Relaxed structures from a DFT study of O on Te's site beside a vacancy of Te across the layer in free-standing monolayer 2H-MoTe2

They can include metastable forms and reference structures, such as a clean host or a free molecule. Learned potentials proposed many of the starting structures, and made any amorphous part.

A slab (Mo36OTe70, charge +1, net moment 1 μB), relaxed in HSE06:
107
Lattice="21.0747 0 0 -10.5374 18.2512 0 0 0 20" pbc="T T F"
Te 3.353 2.038 8.227
Te 6.971 2.033 8.224
Te 10.537 2.033 8.221
Te 14.107 2.038 8.219
Te 17.723 2.039 8.229
Te -1.685 4.929 8.23
Te 1.686 4.925 8.225
Te 5.235 5.052 8.198
Te 8.77 5.067 8.208
Te 12.305 5.063 8.21
Te 15.834 5.052 8.205
Te -3.492 8.06 8.219
Te -0.003 8.051 8.221
Te 3.49 8.062 8.224
Te 7.016 8.102 8.209
Te 10.536 8.111 8.208
Te 14.061 8.107 8.211
Te -1.756 11.134 8.226
Te 1.758 11.132 8.22
Te -5.275 11.15 8.216
Te 5.271 11.152 8.223
Te 8.783 11.167 8.21
Te 12.293 11.165 8.21
Te -7.057 14.24 8.223
Te -3.53 14.203 8.224
Te 0 14.196 8.224
Te 3.532 14.207 8.221
Te 7.061 14.239 8.222
Te 10.534 14.231 8.202
Te -1.772 17.249 8.221
Te 1.776 17.247 8.224
Te -5.32 17.265 8.215
Te 5.322 17.27 8.229
Te -8.869 17.368 8.23
Te 8.873 17.372 8.226
Mo 3.458 0.034 10.016
Mo 6.985 -0.001 10.004
Mo 10.538 0.003 10.003
Mo 14.082 0.017 10.006
Mo 17.633 0.037 10.019
Mo -0.001 0.351 9.993
Mo -1.457 2.871 9.996
Mo 1.449 2.865 9.989
Mo 8.758 3.048 9.999
Mo 12.319 3.039 10
Mo 15.886 3.047 10.004
Mo 5.192 3.054 10
Mo 0.005 6.012 10.018
Mo 3.479 6.01 10.002
Mo 17.591 6.015 10.003
Mo 7 6.067 9.996
Mo 10.537 6.08 9.995
Mo 14.067 6.074 9.997
Mo -5.252 9.109 9.999
Mo -1.75 9.088 10.005
Mo 1.741 9.091 10.005
Mo 5.262 9.102 9.999
Mo 8.776 9.129 9.996
Mo 12.294 9.126 9.995
Mo -7.035 12.186 9.999
Mo -3.524 12.162 10.003
Mo 0.008 12.157 10.006
Mo 3.51 12.17 10.004
Mo 7.039 12.187 10
Mo 10.539 12.192 9.997
Mo -5.29 15.242 10.005
Mo -1.766 15.219 10.006
Mo 1.766 15.211 10.007
Mo 5.297 15.231 10.006
Mo 8.827 15.278 10.004
Mo 12.244 15.267 10.002
O -0.003 2.029 11.11
Te 6.973 2.038 11.778
Te 10.537 2.037 11.781
Te 14.102 2.044 11.787
Te 3.36 2.06 11.781
Te 17.716 2.059 11.788
Te -1.708 4.926 11.785
Te 1.707 4.918 11.784
Te 5.24 5.054 11.796
Te 8.771 5.071 11.785
Te 12.303 5.067 11.784
Te 15.829 5.056 11.793
Te -3.499 8.061 11.785
Te -0.003 8.061 11.797
Te 3.497 8.061 11.78
Te 7.02 8.101 11.784
Te 10.536 8.111 11.782
Te 14.057 8.106 11.782
Te -5.278 11.148 11.785
Te -1.759 11.135 11.784
Te 1.76 11.133 11.791
Te 5.275 11.15 11.779
Te 8.786 11.163 11.785
Te 12.291 11.162 11.783
Te -7.06 14.234 11.78
Te -3.53 14.201 11.785
Te -0.001 14.196 11.788
Te 3.531 14.204 11.79
Te 7.064 14.232 11.784
Te 10.535 14.225 11.796
Te 1.773 17.249 11.787
Te -5.312 17.261 11.802
Te -1.771 17.251 11.789
Te 5.313 17.264 11.793
Te -8.882 17.352 11.781
Te 8.889 17.356 11.788

A slab (Mo36OTe70), relaxed in HSE06:
107
Lattice="21.0747 0 0 -10.5374 18.2512 0 0 0 20" pbc="T T F"
Te 3.355 2.037 8.229
Te 6.971 2.034 8.225
Te 10.537 2.031 8.22
Te 14.104 2.034 8.225
Te 17.72 2.037 8.229
Te -1.686 4.928 8.229
Te 1.686 4.928 8.229
Te 5.239 5.052 8.204
Te 8.771 5.064 8.212
Te 12.304 5.064 8.212
Te 15.835 5.052 8.205
Te -3.492 8.061 8.226
Te 0 8.053 8.224
Te 3.491 8.061 8.225
Te 7.016 8.105 8.213
Te 10.537 8.111 8.207
Te 14.059 8.105 8.213
Te -1.757 11.134 8.227
Te 1.756 11.134 8.227
Te -5.272 11.151 8.222
Te 5.272 11.151 8.221
Te 8.782 11.164 8.213
Te 12.293 11.164 8.213
Te -7.058 14.237 8.226
Te -3.529 14.203 8.227
Te 0 14.194 8.225
Te 3.529 14.203 8.227
Te 7.058 14.238 8.226
Te 10.537 14.228 8.205
Te -1.772 17.246 8.226
Te 1.772 17.246 8.227
Te -5.319 17.265 8.224
Te 5.319 17.265 8.224
Te -8.869 17.367 8.23
Te 8.869 17.367 8.23
Mo 3.451 0.034 10.018
Mo 6.989 0.007 10.006
Mo 10.537 0.006 10.004
Mo 14.085 0.007 10.006
Mo 17.624 0.034 10.018
Mo 0 0.349 9.992
Mo -1.455 2.867 9.993
Mo 1.454 2.867 9.992
Mo 8.761 3.041 9.999
Mo 12.314 3.041 9.999
Mo 5.189 3.051 10.002
Mo 15.885 3.05 10.002
Mo 0 6.011 10.017
Mo 3.481 6.01 10.002
Mo 17.594 6.01 10.003
Mo 7.004 6.071 9.996
Mo 10.537 6.083 9.995
Mo 14.07 6.071 9.996
Mo -5.259 9.106 10
Mo -1.746 9.09 10.006
Mo 1.746 9.09 10.006
Mo 5.259 9.106 10
Mo 8.781 9.125 9.996
Mo 12.293 9.124 9.996
Mo -7.035 12.184 10.001
Mo -3.518 12.163 10.005
Mo 0 12.159 10.008
Mo 3.518 12.163 10.005
Mo 7.036 12.184 10.001
Mo 10.537 12.19 9.998
Mo -5.294 15.235 10.007
Mo -1.763 15.212 10.008
Mo 1.763 15.212 10.008
Mo 5.293 15.235 10.007
Mo 8.829 15.272 10.004
Mo 12.245 15.272 10.004
O 0 2.028 11.107
Te 6.975 2.04 11.779
Te 10.537 2.035 11.782
Te 14.1 2.04 11.78
Te 3.361 2.059 11.782
Te 17.714 2.059 11.783
Te -1.707 4.922 11.783
Te 1.708 4.922 11.782
Te 5.245 5.055 11.792
Te 8.773 5.068 11.781
Te 12.302 5.068 11.781
Te 15.83 5.055 11.793
Te -3.498 8.061 11.78
Te 0 8.062 11.796
Te 3.498 8.06 11.78
Te 7.02 8.103 11.781
Te 10.537 8.11 11.783
Te 14.055 8.103 11.782
Te -5.276 11.148 11.783
Te -1.759 11.134 11.787
Te 1.759 11.134 11.787
Te 5.276 11.148 11.783
Te 8.785 11.16 11.782
Te 12.29 11.16 11.782
Te -7.061 14.232 11.781
Te -3.53 14.201 11.787
Te 0 14.195 11.791
Te 3.529 14.201 11.787
Te 7.061 14.232 11.781
Te 10.537 14.222 11.794
Te -1.77 17.248 11.786
Te 1.77 17.248 11.786
Te -5.31 17.261 11.796
Te 5.31 17.261 11.796
Te -8.884 17.353 11.782
Te 8.885 17.353 11.783

A slab (Mo36OTe70, net moment 2 μB), relaxed in HSE06:
107
Lattice="21.0747 0 0 -10.5374 18.2512 0 0 0 20" pbc="T T F"
Te 3.437 2.043 8.191
Te 7.004 2.032 8.205
Te 10.539 2.032 8.218
Te 14.078 2.036 8.213
Te 17.655 2.059 8.233
Te -1.736 4.994 8.214
Te 1.732 4.998 8.19
Te 5.25 5.059 8.223
Te 8.775 5.067 8.203
Te 12.295 5.068 8.205
Te 15.814 5.067 8.219
Te -3.506 8.098 8.2
Te 0.002 8.086 8.218
Te 3.505 8.092 8.204
Te 7.02 8.108 8.202
Te 10.535 8.11 8.213
Te 14.052 8.111 8.202
Te -1.753 11.148 8.206
Te 1.761 11.149 8.207
Te -5.268 11.154 8.214
Te 5.273 11.154 8.217
Te 8.78 11.155 8.205
Te 12.294 11.155 8.202
Te -7.034 14.208 8.2
Te -3.516 14.202 8.206
Te 0.006 14.199 8.215
Te 3.528 14.204 8.212
Te 7.046 14.215 8.212
Te 10.54 14.203 8.219
Te -1.758 17.244 8.207
Te 1.772 17.247 8.212
Te -8.838 17.294 8.217
Te -5.291 17.253 8.218
Te 5.302 17.257 8.221
Te 8.855 17.302 8.235
Mo 3.467 0.029 9.991
Mo 7.021 0.011 9.994
Mo 14.069 0.013 10.001
Mo 17.605 0.024 10.008
Mo 0.023 0.11 10.04
Mo -1.652 3.009 10.037
Mo 1.698 3.009 10.004
Mo 5.232 3.018 9.993
Mo 8.764 3.046 9.994
Mo 12.311 3.047 9.997
Mo 15.84 3.04 10.002
Mo 0.003 6.031 9.989
Mo -3.491 6.075 9.991
Mo 3.474 6.065 9.992
Mo 7.026 6.084 9.993
Mo 10.535 6.074 9.993
Mo 14.045 6.088 9.994
Mo -1.762 9.115 9.992
Mo 1.764 9.118 9.994
Mo 5.264 9.109 9.994
Mo 8.772 9.128 9.993
Mo 12.3 9.129 9.992
Mo 15.812 9.112 9.992
Mo -3.506 12.172 9.992
Mo 0.004 12.16 9.994
Mo 3.512 12.172 9.996
Mo 7.038 12.18 9.996
Mo 10.539 12.161 9.994
Mo 14.04 12.179 9.992
Mo -8.78 15.231 9.992
Mo -5.281 15.211 9.993
Mo -1.761 15.217 9.994
Mo 1.77 15.218 9.997
Mo 5.289 15.22 10.001
Mo 8.797 15.238 10.001
Mo 0.004 18.249 9.996
O -0.004 2.026 10.477
Te 3.45 2.031 11.81
Te 7.003 2.031 11.783
Te 10.537 2.033 11.773
Te 14.073 2.037 11.788
Te 17.626 2.041 11.805
Te -1.74 5.029 11.793
Te 1.728 5.015 11.809
Te 5.251 5.06 11.762
Te 8.775 5.068 11.784
Te 12.294 5.071 11.784
Te 15.813 5.076 11.773
Te -3.506 8.101 11.784
Te 0.002 8.082 11.767
Te 3.504 8.092 11.783
Te 7.02 8.107 11.784
Te 10.536 8.111 11.772
Te 14.052 8.113 11.782
Te -1.754 11.147 11.779
Te 1.759 11.147 11.781
Te -5.269 11.154 11.769
Te 5.273 11.151 11.773
Te 8.782 11.153 11.784
Te 12.296 11.154 11.782
Te -7.032 14.206 11.784
Te -3.518 14.201 11.779
Te 0.003 14.198 11.774
Te 3.525 14.201 11.783
Te 7.044 14.21 11.787
Te 10.545 14.197 11.773
Te -1.761 17.243 11.782
Te 1.767 17.245 11.783
Te -8.81 17.271 11.793
Te -5.294 17.254 11.768
Te 5.296 17.253 11.786
Te 8.824 17.285 11.804

A slab (Mo36OTe70, charge -1, net moment 1 μB), relaxed in HSE06:
107
Lattice="21.0747 0 0 -10.5374 18.2512 0 0 0 20" pbc="T T F"
Te 3.35 2.023 8.219
Te 6.969 2.031 8.216
Te 10.537 2.03 8.21
Te 14.106 2.036 8.222
Te 1.674 4.928 8.219
Te -1.694 4.963 8.217
Te 5.231 5.048 8.192
Te 8.768 5.063 8.205
Te 12.305 5.065 8.21
Te 15.836 5.056 8.208
Te -3.495 8.07 8.223
Te -0.001 8.071 8.212
Te 3.487 8.062 8.215
Te 7.013 8.103 8.204
Te 10.537 8.111 8.203
Te 14.059 8.106 8.211
Te -1.756 11.14 8.217
Te 1.756 11.141 8.213
Te -5.27 11.153 8.215
Te 5.271 11.153 8.209
Te 8.783 11.166 8.209
Te 12.294 11.164 8.21
Te -7.052 14.233 8.224
Te -3.524 14.202 8.217
Te 0.002 14.197 8.211
Te 3.529 14.206 8.214
Te 7.06 14.241 8.221
Te 10.54 14.229 8.206
Te -1.767 17.244 8.214
Te 1.773 17.247 8.215
Te -8.839 17.345 8.213
Te -5.303 17.256 8.212
Te 5.315 17.264 8.209
Te 17.729 2.063 8.257
Te 8.898 17.367 8.257
Mo 3.475 0.013 10.007
Mo 6.998 0 9.995
Mo 10.538 0.005 9.993
Mo 14.082 0.002 9.997
Mo 17.603 0.023 10.006
Mo 0.071 0.289 10.027
Mo 1.437 2.853 9.968
Mo -1.481 2.957 10.033
Mo 5.187 3.05 9.99
Mo 8.76 3.038 9.989
Mo 12.309 3.038 9.992
Mo 15.872 3.058 10.006
Mo -0.006 6.043 10.006
Mo 3.479 6.011 9.989
Mo 17.59 6.028 10.003
Mo 6.998 6.068 9.985
Mo 10.534 6.082 9.988
Mo 14.069 6.077 9.995
Mo -5.26 9.115 9.996
Mo -1.744 9.104 9.999
Mo 1.743 9.103 9.994
Mo 5.255 9.109 9.988
Mo 8.778 9.123 9.987
Mo 12.293 9.125 9.992
Mo -7.03 12.18 9.996
Mo -3.515 12.166 9.997
Mo 0.001 12.165 9.996
Mo 3.517 12.166 9.992
Mo 7.03 12.184 9.991
Mo 10.541 12.188 9.994
Mo -5.281 15.231 9.999
Mo -1.757 15.211 9.996
Mo 1.761 15.212 9.994
Mo 5.287 15.236 9.996
Mo 8.83 15.259 10.005
Mo 12.258 15.263 10.002
O -0.024 2.016 11.078
Te 3.357 2.048 11.763
Te 6.97 2.038 11.766
Te 10.534 2.033 11.772
Te 14.094 2.035 11.773
Te 17.687 2.043 11.797
Te 1.697 4.925 11.763
Te -1.717 4.977 11.808
Te 5.235 5.051 11.78
Te 8.766 5.065 11.769
Te 12.299 5.066 11.773
Te 15.828 5.06 11.793
Te -3.499 8.077 11.776
Te 0.003 8.078 11.788
Te 3.494 8.061 11.765
Te 7.013 8.101 11.768
Te 10.533 8.11 11.774
Te 14.054 8.107 11.778
Te -1.755 11.143 11.778
Te 1.76 11.142 11.775
Te 5.272 11.148 11.771
Te -5.272 11.152 11.779
Te 8.78 11.16 11.772
Te 12.291 11.16 11.777
Te -7.05 14.226 11.774
Te -3.521 14.201 11.779
Te 0.003 14.197 11.78
Te 3.528 14.202 11.773
Te 7.054 14.231 11.772
Te 10.54 14.22 11.791
Te -1.765 17.246 11.776
Te 1.77 17.246 11.774
Te -8.844 17.32 11.806
Te -5.295 17.256 11.79
Te 5.307 17.259 11.789
Te 8.862 17.34 11.793

A slab (Mo36OTe70, charge -2), relaxed in HSE06:
107
Lattice="21.0747 0 0 -10.5374 18.2512 0 0 0 20" pbc="T T F"
Te 3.422 2.006 8.172
Te 6.983 2.031 8.222
Te 10.538 2.028 8.208
Te 14.093 2.032 8.224
Te 17.659 2.013 8.181
Te 5.241 5.051 8.198
Te 8.773 5.067 8.201
Te 12.301 5.067 8.202
Te 15.831 5.052 8.2
Te -0.001 8.038 8.198
Te 3.487 8.05 8.21
Te -3.489 8.05 8.213
Te 7.014 8.108 8.202
Te 10.537 8.122 8.195
Te 14.059 8.109 8.203
Te -1.754 11.123 8.204
Te 1.753 11.123 8.204
Te -5.268 11.153 8.2
Te 5.267 11.153 8.198
Te 8.781 11.185 8.195
Te 12.292 11.185 8.195
Te -3.515 14.195 8.204
Te 0 14.186 8.202
Te 3.516 14.197 8.204
Te -7.047 14.253 8.206
Te 7.047 14.255 8.205
Te 10.536 14.278 8.191
Te -1.761 17.239 8.208
Te 1.763 17.239 8.208
Te -5.285 17.254 8.204
Te 5.288 17.257 8.204
Te -8.837 17.411 8.218
Te 8.85 17.418 8.23
Te 1.708 4.848 8.287
Te -1.714 4.852 8.285
Mo 0.018 0.441 9.943
Mo 3.535 0.05 10.004
Mo 10.538 -0.001 9.99
Mo 17.539 0.054 10.005
Mo 1.598 2.739 10.038
Mo 19.479 2.758 10.05
Mo 5.206 3.048 9.995
Mo 8.773 3.044 9.988
Mo 12.301 3.044 9.989
Mo 15.868 3.052 9.998
Mo -0.005 6.022 9.994
Mo 3.502 6.015 10
Mo 17.569 6.015 10.003
Mo 7.012 6.072 9.984
Mo 10.536 6.091 9.982
Mo 14.061 6.073 9.986
Mo -5.253 9.115 9.982
Mo -1.738 9.086 9.986
Mo 1.738 9.085 9.985
Mo 5.251 9.115 9.98
Mo 8.78 9.141 9.976
Mo 12.293 9.141 9.976
Mo -7.026 12.196 9.977
Mo -3.51 12.158 9.982
Mo 0 12.153 9.984
Mo 3.51 12.159 9.981
Mo 7.025 12.197 9.976
Mo 10.537 12.218 9.972
Mo -5.267 15.228 9.988
Mo -1.752 15.204 9.988
Mo 1.753 15.204 9.988
Mo 5.268 15.23 9.987
Mo -8.805 15.292 9.983
Mo 8.805 15.292 9.985
Mo -3.524 18.241 9.993
Mo 3.525 18.241 9.994
O -0.001 2.066 11.103
Te -8.857 17.377 11.745
Te 8.861 17.381 11.742
Te 3.448 2.034 11.825
Te 6.993 2.033 11.761
Te 10.537 2.03 11.77
Te 14.081 2.033 11.763
Te 17.625 2.034 11.828
Te -1.709 4.93 11.776
Te 1.707 4.922 11.767
Te 5.253 5.056 11.786
Te 8.776 5.073 11.768
Te 12.296 5.073 11.769
Te 15.819 5.058 11.79
Te 0 8.046 11.779
Te -3.495 8.067 11.765
Te 3.494 8.066 11.764
Te 7.018 8.115 11.757
Te 10.536 8.128 11.76
Te 14.054 8.116 11.759
Te -1.755 11.126 11.763
Te 1.755 11.125 11.762
Te -5.273 11.155 11.759
Te 5.272 11.154 11.758
Te 8.785 11.186 11.753
Te 12.288 11.186 11.754
Te -7.052 14.246 11.758
Te -3.516 14.19 11.767
Te 0 14.181 11.771
Te 3.517 14.19 11.766
Te 7.051 14.246 11.759
Te 10.537 14.265 11.761
Te -5.281 17.244 11.788
Te -1.759 17.234 11.773
Te 1.76 17.235 11.774
Te 5.282 17.245 11.79

A slab (Mo36OTe70, charge +2), relaxed in rev-vdW-DF2:
107
Lattice="21.2289 0 0 -10.6145 18.3848 0 0 0 20" pbc="T T F"
Te 10.614 2.048 8.197
Te 3.466 2.069 8.196
Te 7.062 2.05 8.183
Te 14.166 2.05 8.18
Te 17.765 2.069 8.194
Te -1.755 5.031 8.193
Te 1.757 5.03 8.195
Te 5.314 5.11 8.191
Te 8.848 5.107 8.18
Te 12.38 5.108 8.179
Te 15.916 5.11 8.19
Te 0 8.119 8.204
Te -3.538 8.156 8.179
Te 3.538 8.156 8.18
Te 7.078 8.173 8.181
Te 10.614 8.171 8.188
Te 14.15 8.173 8.179
Te -5.313 11.233 8.197
Te -1.771 11.22 8.196
Te 1.771 11.22 8.197
Te 5.313 11.233 8.197
Te 8.845 11.233 8.181
Te 12.384 11.233 8.181
Te -7.09 14.308 8.183
Te -3.553 14.307 8.198
Te 0 14.3 8.202
Te 3.553 14.306 8.197
Te 7.091 14.308 8.181
Te 10.614 14.293 8.193
Te -8.904 17.414 8.198
Te -5.352 17.389 8.207
Te -1.783 17.373 8.198
Te 1.782 17.373 8.197
Te 5.353 17.39 8.206
Te 8.906 17.414 8.197
Mo 3.462 0.045 10.013
Mo 7.052 0.023 10.005
Mo 10.615 0.004 10.004
Mo 14.177 0.024 10.002
Mo 17.769 0.046 10.01
Mo 0 0.124 9.999
Mo -1.663 3.004 9.996
Mo 1.663 3.003 9.998
Mo 5.279 3.058 9.995
Mo 8.828 3.073 10.001
Mo 12.402 3.073 9.999
Mo 15.95 3.056 9.992
Mo 0 6.038 10.008
Mo -3.517 6.108 9.991
Mo 3.519 6.108 9.993
Mo 7.086 6.133 9.997
Mo 10.614 6.123 9.997
Mo 14.142 6.134 9.995
Mo -1.778 9.159 10.002
Mo 1.777 9.159 10.002
Mo 5.306 9.173 10
Mo 8.841 9.195 9.998
Mo 12.388 9.195 9.997
Mo 15.922 9.172 9.999
Mo 0 12.242 10.005
Mo 10.614 12.245 9.998
Mo -3.542 12.254 10.004
Mo 3.542 12.254 10.003
Mo 7.094 12.268 10
Mo 14.135 12.268 10.001
Mo -8.853 15.349 9.995
Mo -5.341 15.33 10.005
Mo -1.782 15.328 10.006
Mo 1.782 15.328 10.005
Mo 5.341 15.33 10.003
Mo 8.853 15.349 9.994
O -0.001 2.045 10.495
Te 3.46 2.079 11.808
Te 7.058 2.056 11.82
Te 10.616 2.052 11.806
Te 14.172 2.056 11.818
Te 17.768 2.079 11.806
Te -1.761 5.023 11.806
Te 1.762 5.023 11.805
Te 5.31 5.11 11.798
Te 8.847 5.111 11.816
Te 12.383 5.11 11.815
Te 15.919 5.109 11.794
Te -3.54 8.148 11.818
Te 0 8.126 11.802
Te 3.54 8.149 11.819
Te 7.08 8.171 11.816
Te 10.615 8.171 11.806
Te 14.149 8.17 11.815
Te -5.315 11.23 11.806
Te -1.773 11.216 11.811
Te 1.773 11.217 11.811
Te 5.315 11.231 11.806
Te 8.847 11.232 11.816
Te 12.381 11.231 11.816
Te -7.098 14.308 11.821
Te -3.556 14.304 11.812
Te 0.001 14.299 11.809
Te 3.556 14.305 11.811
Te 7.097 14.309 11.82
Te 10.614 14.295 11.798
Te -8.915 17.413 11.808
Te -5.345 17.385 11.806
Te -1.782 17.375 11.812
Te 1.783 17.376 11.811
Te 5.346 17.386 11.803
Te 8.915 17.413 11.807

A slab (Mo36OTe70, charge +1, net moment 1 μB), relaxed in rev-vdW-DF2:
107
Lattice="21.2289 0 0 -10.6145 18.3848 0 0 0 20" pbc="T T F"
Te 10.616 2.048 8.198
Te 3.417 2.061 8.205
Te 7.04 2.05 8.195
Te 14.191 2.05 8.192
Te 17.814 2.06 8.204
Te -1.723 4.993 8.203
Te 1.726 4.993 8.204
Te 5.292 5.098 8.186
Te 8.841 5.105 8.186
Te 12.389 5.105 8.185
Te 15.939 5.097 8.185
Te -3.526 8.137 8.191
Te 0.001 8.114 8.201
Te 3.527 8.137 8.192
Te 7.073 8.168 8.187
Te 10.615 8.172 8.185
Te 14.158 8.168 8.185
Te -5.311 11.234 8.197
Te -1.769 11.219 8.2
Te 1.771 11.218 8.2
Te 5.313 11.234 8.198
Te 8.847 11.242 8.187
Te 12.384 11.242 8.187
Te -7.1 14.328 8.194
Te -3.554 14.309 8.202
Te 0.001 14.301 8.202
Te 3.556 14.309 8.201
Te 7.103 14.328 8.194
Te 10.615 14.319 8.189
Te -5.357 17.393 8.205
Te -1.783 17.374 8.201
Te 1.785 17.374 8.201
Te 5.36 17.393 8.205
Te -8.92 17.46 8.207
Te 8.924 17.46 8.206
Mo 3.471 0.041 10.018
Mo 7.046 0.016 10.006
Mo 10.616 0.006 10.004
Mo 14.185 0.017 10.005
Mo 17.763 0.041 10.018
Mo 0.001 0.242 10.005
Mo -1.559 2.945 10.002
Mo 1.56 2.944 10.002
Mo 5.249 3.064 10
Mo 8.827 3.069 10
Mo 12.405 3.069 9.999
Mo 15.981 3.062 9.998
Mo 0.001 6.05 10.015
Mo -3.506 6.08 9.997
Mo 3.51 6.08 9.998
Mo 7.068 6.123 9.997
Mo 10.616 6.128 9.996
Mo 14.162 6.124 9.995
Mo -1.766 9.158 10.003
Mo 1.768 9.158 10.003
Mo 5.301 9.175 10
Mo 8.845 9.194 9.997
Mo 12.386 9.193 9.996
Mo 15.929 9.174 9.999
Mo 0.001 12.246 10.005
Mo -3.542 12.254 10.004
Mo 3.544 12.255 10.004
Mo 7.091 12.273 10.001
Mo 10.615 12.267 9.998
Mo 14.141 12.273 10.001
Mo -5.336 15.341 10.006
Mo -1.777 15.327 10.007
Mo 1.78 15.327 10.006
Mo 5.338 15.34 10.006
Mo -8.872 15.371 10.002
Mo 8.874 15.372 10.001
O 0 2.044 10.892
Te 3.425 2.074 11.81
Te 7.042 2.056 11.811
Te 10.616 2.052 11.805
Te 14.189 2.056 11.81
Te 17.805 2.074 11.81
Te -1.738 4.997 11.808
Te 1.739 4.996 11.807
Te 5.295 5.1 11.808
Te 8.842 5.109 11.809
Te 12.389 5.109 11.808
Te 15.936 5.1 11.806
Te -3.53 8.135 11.809
Te 0 8.127 11.811
Te 3.532 8.135 11.81
Te 7.076 8.167 11.809
Te 10.616 8.171 11.807
Te 14.156 8.167 11.808
Te -5.313 11.231 11.805
Te -1.771 11.217 11.808
Te 1.773 11.217 11.809
Te 5.315 11.232 11.806
Te 8.849 11.238 11.81
Te 12.382 11.238 11.81
Te -7.103 14.323 11.813
Te -3.554 14.306 11.81
Te 0.001 14.3 11.811
Te 3.556 14.306 11.81
Te 7.105 14.324 11.812
Te 10.615 14.314 11.809
Te -8.926 17.446 11.811
Te -5.345 17.386 11.815
Te -1.782 17.376 11.81
Te 1.784 17.376 11.81
Te 5.347 17.387 11.813
Te 8.929 17.447 11.812

A slab (Mo36OTe70), relaxed in rev-vdW-DF2:
107
Lattice="21.2289 0 0 -10.6145 18.3848 0 0 0 20" pbc="T T F"
Te 7.024 2.05 8.201
Te 10.615 2.047 8.199
Te 14.205 2.05 8.201
Te 3.383 2.054 8.202
Te 17.847 2.054 8.203
Te -1.702 4.966 8.2
Te 1.703 4.966 8.2
Te 5.278 5.089 8.184
Te 8.836 5.102 8.193
Te 12.393 5.103 8.192
Te 15.951 5.089 8.184
Te -3.519 8.122 8.198
Te 0 8.113 8.196
Te 3.519 8.122 8.199
Te 7.068 8.164 8.193
Te 10.614 8.171 8.189
Te 14.16 8.165 8.192
Te -5.312 11.234 8.199
Te -1.771 11.218 8.2
Te 1.77 11.217 8.2
Te 5.312 11.233 8.199
Te 8.847 11.246 8.193
Te 12.382 11.246 8.193
Te -7.109 14.342 8.202
Te -3.555 14.309 8.202
Te 0 14.3 8.199
Te 3.555 14.308 8.201
Te 7.109 14.341 8.201
Te 10.614 14.334 8.187
Te -5.358 17.393 8.199
Te -1.785 17.374 8.202
Te 1.785 17.374 8.202
Te 5.359 17.393 8.2
Te -8.934 17.492 8.204
Te 8.934 17.492 8.204
Mo 3.475 0.036 10.012
Mo 7.042 0.009 10.004
Mo 10.615 0.005 10.004
Mo 14.187 0.009 10.004
Mo 17.755 0.037 10.012
Mo 0 0.343 9.99
Mo -1.472 2.894 9.988
Mo 1.473 2.893 9.987
Mo 5.228 3.066 10.002
Mo 8.824 3.063 10.001
Mo 12.406 3.063 10.001
Mo 16.001 3.066 10.002
Mo -3.5 6.06 10
Mo 0 6.055 10.008
Mo 3.501 6.059 10.001
Mo 7.056 6.116 9.999
Mo 10.615 6.128 9.999
Mo 14.173 6.116 9.998
Mo -5.296 9.174 10
Mo -1.76 9.158 10.001
Mo 1.759 9.158 10.001
Mo 5.295 9.174 10
Mo 8.845 9.193 9.999
Mo 12.384 9.193 9.999
Mo 0 12.248 10.003
Mo -7.086 12.276 10.001
Mo -3.543 12.254 10.003
Mo 3.543 12.254 10.003
Mo 7.086 12.276 10.001
Mo 10.614 12.28 10
Mo -5.333 15.347 10.005
Mo -1.776 15.325 10.005
Mo 1.776 15.325 10.005
Mo 5.333 15.346 10.004
Mo 8.886 15.388 10.004
Mo 12.342 15.388 10.004
O 0 2.044 11.112
Te 10.615 2.049 11.805
Te 3.385 2.072 11.803
Te 7.026 2.054 11.804
Te 14.204 2.054 11.804
Te 17.845 2.072 11.804
Te -1.717 4.962 11.802
Te 1.717 4.961 11.801
Te 5.279 5.091 11.814
Te 8.836 5.105 11.807
Te 12.394 5.105 11.807
Te 15.95 5.091 11.812
Te -3.522 8.122 11.802
Te 0 8.119 11.809
Te 3.522 8.122 11.802
Te 7.069 8.164 11.806
Te 10.615 8.171 11.81
Te 14.16 8.164 11.806
Te -5.313 11.231 11.805
Te -1.771 11.216 11.805
Te 1.771 11.216 11.805
Te 5.312 11.231 11.805
Te 8.848 11.244 11.807
Te 12.381 11.244 11.807
Te -7.111 14.337 11.805
Te -3.555 14.306 11.807
Te 0 14.299 11.81
Te 3.555 14.306 11.807
Te 7.11 14.337 11.805
Te 10.614 14.331 11.816
Te -5.352 17.39 11.814
Te -1.784 17.375 11.807
Te 1.785 17.375 11.807
Te 5.352 17.389 11.813
Te -8.946 17.482 11.805
Te 8.947 17.481 11.805
